Relaxed point defects in Y2Ge2O7 (Fd-3m)

Each is one defect in a periodic cell, named by the atoms that it adds and removes. Nearby atoms may have rearranged, and its site needn't be the most stable one. Unless it was free, the lattice is the bulk crystal's, which may come from another functional.

One O vacancy (Ge24O83Y24), relaxed in r2SCAN:
131
Lattice="9.9153 -4.9577 4.9577 19.8307 0 0 14.873 -4.9577 19.8307" pbc="T T T"
O 16.107 -0.753 1.232
O 6.219 -0.781 1.266
O 8.682 -1.233 1.718
O 18.584 -1.241 1.717
Y 4.95 -2.467 2.476
Y 14.869 -2.476 2.485
O 8.669 -3.235 3.716
O 18.597 -3.237 3.716
O 3.706 -1.252 3.731
O 6.682 -1.249 3.728
O 10.655 -1.232 3.71
O 13.622 -1.222 3.701
O 16.599 -1.225 3.704
O 20.569 -1.244 3.722
O 16.135 -3.687 4.171
O 26.022 -3.722 4.201
Ge 17.361 -2.465 4.944
Y 12.274 -2.403 4.882
Y 9.909 -4.955 4.957
Ge 7.429 -2.479 4.958
Y 22.317 -2.495 4.974
Ge 14.858 -4.839 5.072
O 11.195 -3.717 6.196
O 18.103 -3.715 6.194
O 21.052 -3.715 6.194
O 24.024 -3.717 6.195
O 28.03 -3.717 6.196
O 6.191 -1.722 6.201
O 16.135 -1.692 6.166
Ge 14.858 -2.593 7.318
Ge 17.361 -4.966 7.445
Ge 27.26 -4.954 7.433
Y 22.319 -4.936 7.415
Y 9.909 -2.479 7.434
Y 19.819 -2.473 7.436
Ge 24.785 -2.472 7.439
Y 12.27 -5.032 7.511
O 16.134 -3.745 8.218
O 26.023 -3.71 8.19
O 13.59 -3.304 8.614
O 18.598 -4.197 8.67
O 28.499 -4.196 8.678
O 23.541 -3.229 8.671
O 11.123 -3.716 9.169
O 21.066 -3.715 9.156
Y 14.866 -4.955 9.904
Y 24.784 -4.964 9.913
Ge 19.81 -4.937 9.916
Ge 29.724 -4.945 9.94
Ge 12.388 -2.487 9.902
O 18.584 -6.195 10.671
O 28.512 -6.194 10.674
O 21.04 -5.705 11.149
O 13.144 -3.722 11.141
O 23.063 -3.728 11.146
O 26.016 -3.712 11.149
O 30.979 -5.707 11.157
O 16.1 -3.72 11.156
O 19.056 -3.71 11.153
O 28.972 -3.702 11.173
O 23.507 -6.254 11.566
O 33.456 -6.198 11.639
Ge 12.386 -4.953 12.395
Y 17.342 -4.955 12.393
Ge 22.304 -4.971 12.379
Y 27.233 -4.964 12.401
O 21.063 -3.726 13.143
O 11.15 -3.7 13.157
O 15.626 -6.192 13.638
O 18.587 -6.198 13.631
O 21.547 -6.209 13.62
O 25.512 -6.231 13.591
O 28.493 -6.192 13.632
O 31.457 -6.189 13.635
O 13.628 -4.198 13.626
O 23.544 -4.216 13.61
O 16.107 -3.716 14.118
O 26.021 -3.722 14.108
Ge 24.78 -4.986 14.84
Y 17.348 -7.432 14.879
Y 27.23 -7.428 14.856
Ge 32.218 -7.435 14.869
Ge 14.865 -4.954 14.872
Y 19.823 -4.953 14.869
Y 29.733 -4.956 14.874
O 23.545 -6.219 15.608
O 33.458 -6.199 15.63
O 21.064 -6.671 16.116
O 30.98 -6.681 16.11
O 16.106 -5.707 16.121
O 26.023 -5.72 16.094
O 18.587 -6.173 16.61
O 28.501 -6.189 16.592
Ge 29.738 -7.436 17.348
Y 34.696 -7.432 17.347
Ge 27.26 -4.958 17.347
Y 32.215 -4.956 17.35
Ge 19.822 -7.404 17.38
Y 24.775 -7.438 17.35
Y 22.276 -4.964 17.358
Ge 17.346 -4.942 17.365
O 28.5 -8.193 18.593
O 38.418 -8.171 18.613
O 16.59 -6.183 18.603
O 20.554 -6.155 18.626
O 23.535 -6.195 18.586
O 26.499 -6.198 18.583
O 30.499 -6.201 18.586
O 33.46 -6.194 18.592
Y 22.272 -7.419 19.822
Ge 27.26 -7.433 19.829
Y 32.221 -7.443 19.826
Ge 37.176 -7.423 19.839
Y 24.777 -4.957 19.825
Ge 29.743 -4.96 19.824
O 28.499 -6.192 20.581
O 18.548 -6.135 20.655
O 24.013 -8.674 21.061
O 28.021 -8.667 21.08
O 30.973 -8.671 21.064
O 33.929 -8.694 21.054
O 37.932 -8.662 21.074
O 40.888 -8.677 21.072
O 26.024 -6.677 21.067
O 35.911 -6.69 21.068
Ge 34.681 -7.461 22.297
Ge 24.768 -7.437 22.288
O 25.998 -8.67 23.057
O 35.937 -8.679 23.059
O 38.413 -9.16 23.55
O 28.464 -9.087 23.606
